Relaxed structures from a DFT study of the aqueous cleavage of the Ge-H bond of Ge(GeH3)(OH)2-H (a cluster model of germanium) by water; 3 further explicit waters

They can include metastable forms and fragments. Learned potentials proposed many of the starting structures.

The reactants' complex (2 Ge, 14 H and 6 O atoms, singlet), relaxed in B3LYP-D4 in a continuum of water:
22
pbc="F F F"
O 1.346 -0.438 0.543
Ge 0.789 -0.1 -1.159
O -0.651 1.007 -1.012
Ge 0.163 -2.257 -2.093
H 1.84 0.789 -1.845
O -0.034 3.199 0.474
O -0.747 -1.457 1.954
O -2.62 -0.458 0.222
O 2.038 1.933 1.738
H 1.663 0.389 0.989
H 1.319 2.473 1.32
H 1.428 -3.103 -2.318
H -0.561 -2.036 -3.432
H -0.773 -2.971 -1.103
H -0.774 3.397 1.068
H -0.334 2.423 -0.067
H -1.421 0.521 -0.62
H -0.661 -2.422 1.956
H -2.932 -1.168 -0.36
H -2.005 -0.902 0.86
H 2.865 2.308 1.4
H 0.063 -1.126 1.483

The products' complex (2 Ge, 14 H and 6 O atoms, singlet), relaxed in B3LYP-D4 in a continuum of water:
22
pbc="F F F"
O -0.398 0.54 -1.142
Ge 0.083 -1.086 -0.462
O -1.17 -1.352 0.792
Ge 0.137 -2.889 -2.093
H 1.855 0.949 -3.331
O 1.552 0.802 2.49
O 1.691 -0.865 0.309
O -1.187 0.843 2.489
O -1.556 2.478 0.378
H 0.249 0.864 -1.791
H -1.214 -0.616 1.45
H -1.239 -2.953 -2.771
H 1.235 -2.564 -3.116
H 0.446 -4.199 -1.355
H 1.859 1.7 2.294
H 2.259 0.802 -2.702
H -1.159 1.806 -0.232
H 1.664 -0.237 1.076
H -1.774 0.973 3.25
H 0.572 0.882 2.584
H -1.437 1.527 1.814
H -2.467 2.594 0.069

An intermediate (2 Ge, 14 H and 6 O atoms, singlet), relaxed in B3LYP-D4 in a continuum of water:
22
pbc="F F F"
O -0.335 1.385 -0.338
Ge -0.524 -0.181 0.714
O 1.012 0.497 1.756
Ge -2.234 0.044 2.433
H 0.354 -1.42 0.442
O 1.532 0.753 -1.907
O 0.017 -1.167 -2.716
O 3.049 0.237 0.092
O -1.713 -0.925 -0.708
H -1.115 1.487 -0.906
H 0.881 1.405 2.071
H -2.399 -1.281 3.205
H -1.856 1.148 3.442
H -3.593 0.402 1.794
H 0.773 1.147 -1.301
H 1.067 -0.081 -2.284
H -0.691 -1.112 -1.999
H 0.359 -2.073 -2.676
H 3.37 -0.672 0.184
H 2.323 0.342 0.789
H -2.504 -0.392 -0.882
H 2.226 0.458 -1.206
